Relaxed point defects in ZnAsSi4Ni3 (C2/c)

Each is one defect in a periodic cell, named by the atoms that it adds and removes. Nearby atoms may have rearranged, and its site needn't be the most stable one. Unless it was free, the lattice is the bulk crystal's, which may come from another functional.

One interstitial H atom (As6HNi18Si24Zn6), relaxed in r2SCAN with the lattice free:
55
Lattice="2.5803 0.0485 -7.3943 -6.2262 8.0722 0.0228 0.0045 16.1484 -0.1043" pbc="T T T"
Ni 2.532 5.485 -7.417
Si -1.741 12.164 -6.858
Si -1.736 17.589 -6.926
Si -1.768 6.79 -6.838
Si -1.541 15.014 -6.803
Si -1.818 20.295 -6.803
Si -1.839 9.531 -6.717
H -3.135 14.763 -6.554
Ni -0.044 8.223 -6.277
Ni 0.022 13.562 -6.304
Ni -0.009 18.995 -6.342
As 1.957 9.499 -5.659
Zn 1.925 1.48 -5.563
As 1.936 4.124 -5.581
Zn -4.271 20.294 -5.62
As -4.27 22.959 -5.645
Zn 1.769 6.917 -5.432
Ni -2.292 16.302 -4.954
Ni -2.34 5.511 -4.875
Ni -2.339 10.906 -4.897
Si -0.501 12.19 -4.494
Si -0.501 17.621 -4.512
Si -0.566 6.83 -4.428
Si -0.612 4.085 -4.276
Si -0.619 9.469 -4.316
Si -0.602 14.83 -4.34
Ni 1.305 10.795 -3.805
Ni 1.283 16.194 -3.825
Ni 1.282 5.4 -3.722
Si -3.05 9.469 -3.165
Si -3.014 14.844 -3.217
Si -3.035 20.227 -3.238
Si -3.097 17.505 -3.082
Si -3.145 6.718 -2.996
Si -3.142 12.087 -3.007
Ni -1.335 8.036 -2.571
Ni -1.315 13.385 -2.616
Ni -1.294 18.823 -2.626
Zn 0.657 9.367 -1.965
As 0.641 12.102 -1.957
Zn 0.645 14.76 -1.981
As 0.634 1.348 -1.863
As 0.631 6.736 -1.916
Zn -5.572 12.088 -1.83
Ni -3.599 16.112 -1.292
Ni -3.654 5.32 -1.186
Ni -3.643 10.698 -1.198
Si -1.833 9.402 -0.752
Si -1.798 14.773 -0.809
Si -1.839 4.037 -0.71
Si -1.89 12.112 -0.659
Si -1.878 17.539 -0.69
Si -1.942 6.761 -0.628
Ni 0.008 10.776 -0.114
Ni -0.009 0.02 -0.02
